Relaxed surfaces of HoGa31O48 (P1)

Miller indices refer to the conventional cell with roughly a = 10.2 Å, b = 10.2 Å, c = 10.2 Å, alpha = 119.9°, beta = 88.4°, gamma = 60.1°. A slab's termination, or an adsorbate's site, needn't be the most stable one. Unless it was free, the lattice is the bulk crystal's, which may come from another functional.

A (1-11) slab (62 Ga, 2 Ho and 96 O atoms), relaxed in r2SCAN with the first 64 atoms held:
160
Lattice="10.2545 0 0 -0.1591 14.3948 0 0 0 25.5795" pbc="T T F"
O 8.146 2.693 10.951
O 6.509 6.25 10.996
O 8.116 9.907 10.992
O 6.47 13.448 11.02
Ga 7.415 0.804 11.352
Ga 7.326 4.387 11.379
Ga 7.29 8.01 11.419
Ga 7.268 11.585 11.397
Ga 4.679 2.567 11.504
Ga 2.304 11.409 11.519
Ga 4.576 13.42 11.52
Ga 2.401 0.616 11.566
Ga 9.95 2.426 11.61
Ga 2.35 4.163 11.559
Ga 4.631 6.117 11.581
Ga 2.33 7.748 11.563
Ga 9.888 9.57 11.637
Ga 4.605 9.781 11.572
Ga 9.884 13.181 11.636
Ga 9.886 6.001 11.662
O 9.237 0.533 11.831
O 0.448 4.17 12.011
O 9.094 7.732 12.041
O 0.402 11.303 11.993
O 4.339 0.846 12.322
O 4.208 8.021 12.31
O 2.614 13.155 12.337
O 2.672 5.877 12.407
O 6.097 3.375 12.556
O 6.022 10.608 12.589
O 1.12 8.746 12.73
O 1.193 1.582 12.758
O 8.293 5.265 12.822
O 8.239 12.388 12.877
O 3.334 10.539 13.027
O 3.421 3.318 13.087
O 7.067 0.767 13.317
O 6.751 7.992 13.304
O 5.153 13.087 13.346
O 5.236 5.857 13.362
O 8.989 2.806 13.464
O 0.247 13.325 13.53
O 0.312 6.229 13.581
O 8.987 9.788 13.593
Ho 9.566 0.767 14.021
Ga 9.804 4.421 13.985
Ga 9.75 7.935 13.962
Ga 9.739 11.53 13.979
Ga 7.125 2.586 14.069
Ga 4.822 4.132 14.135
Ga 7.106 6.139 14.094
Ga 4.768 7.711 14.125
Ga 7.081 9.728 14.106
Ga 4.753 11.334 14.125
Ga 6.967 13.244 14.111
Ga 4.814 0.5 14.156
Ga 2.109 5.905 14.244
Ga 2.088 9.532 14.219
Ga 2.019 13.107 14.223
Ga 2.158 2.349 14.258
O 2.936 0.473 14.618
O 1.345 4.066 14.635
O 2.854 7.676 14.56
O 1.278 11.233 14.615
O 3.528 12.753 7.845
O 8.908 3.344 7.944
O 6.271 6.791 7.928
O 3.749 5.571 7.978
O 0.307 6.037 8.145
O 8.766 10.483 8.051
O 0.143 13.217 8.126
O 5.885 14.184 8.1
O 1.757 0.871 8.218
O 1.938 8.007 8.31
O 3.906 9.926 8.334
O 4.061 2.524 8.444
Ho 4.542 7.785 8.462
Ga 2.042 13.375 8.645
Ga 4.706 4.265 8.835
Ga 2.155 6.092 8.83
Ga 4.542 11.598 8.786
Ga 4.847 0.83 8.925
Ga 10.044 4.388 8.873
Ga 9.912 11.594 8.909
Ga 0.024 0.508 9.044
Ga 2.198 2.433 9.068
Ga 7.754 2.544 9.079
Ga 7.367 6.13 9.136
Ga 0.012 7.701 9.063
Ga 2.153 9.72 9.08
Ga 7.127 13.348 9.12
O 8.349 0.632 9.201
O 6.554 4.168 9.246
Ga 7.577 9.679 9.16
O 6.428 11.504 9.194
O 8.353 7.808 9.34
O 1.705 4.288 9.449
O 1.577 11.543 9.49
O 0.299 2.252 9.839
O 0.294 9.39 9.842
O 3.532 14.274 10.077
O 8.819 5.222 10.174
O 3.531 6.891 10.194
O 5.932 8.868 10.197
O 8.728 12.454 10.213
O 5.956 1.663 10.294
O 0.897 14.059 10.54
O 0.931 6.817 10.583
O 2.812 2.34 10.847
O 4.273 4.369 10.767
O 2.789 9.518 10.832
O 4.192 11.652 10.764
O 6.695 4.383 14.797
O 6.577 11.548 14.84
O 5.27 2.275 14.872
O 5.103 9.494 14.888
O 8.484 7.094 15.048
O 3.421 12.229 15.342
O 8.212 14.018 15.341
O 3.541 5.036 15.357
O 0.613 8.691 15.418
O 0.764 1.513 15.578
O 5.826 6.907 15.605
O 5.649 14.059 15.626
O 9.208 4.595 15.75
O 9.158 11.564 15.782
O 7.955 2.385 16.102
O 7.672 9.581 16.108
O 1.149 6.116 16.385
O 2.856 9.672 16.426
O 1.035 13.278 16.374
Ga 2.255 0.589 16.51
O 3.008 2.519 16.461
Ga 1.711 4.171 16.526
Ga 7.385 4.269 16.548
Ga 2.187 7.777 16.464
Ga 1.677 11.367 16.497
Ga 9.441 6.298 16.581
Ga 7.122 11.371 16.643
Ga 4.662 5.865 16.689
Ga 9.62 9.6 16.671
Ga 4.485 13.056 16.724
Ga 4.892 2.437 16.842
Ga 4.716 9.586 16.842
Ga 9.362 13.222 16.754
Ga 9.746 2.22 16.898
Ga 7.336 0.434 16.966
Ga 7.222 7.791 17.025
O 5.485 4.218 17.167
O 5.254 11.4 17.198
O 7.713 5.894 17.396
O 3.538 7.058 17.438
O 9.14 7.974 17.481
O 3.366 14.207 17.53
O 9.219 0.586 17.584
O 7.647 12.862 17.57
O 0.562 3.425 17.7
O 0.527 10.614 17.656
O 5.999 1.374 17.77
O 5.847 8.639 17.855
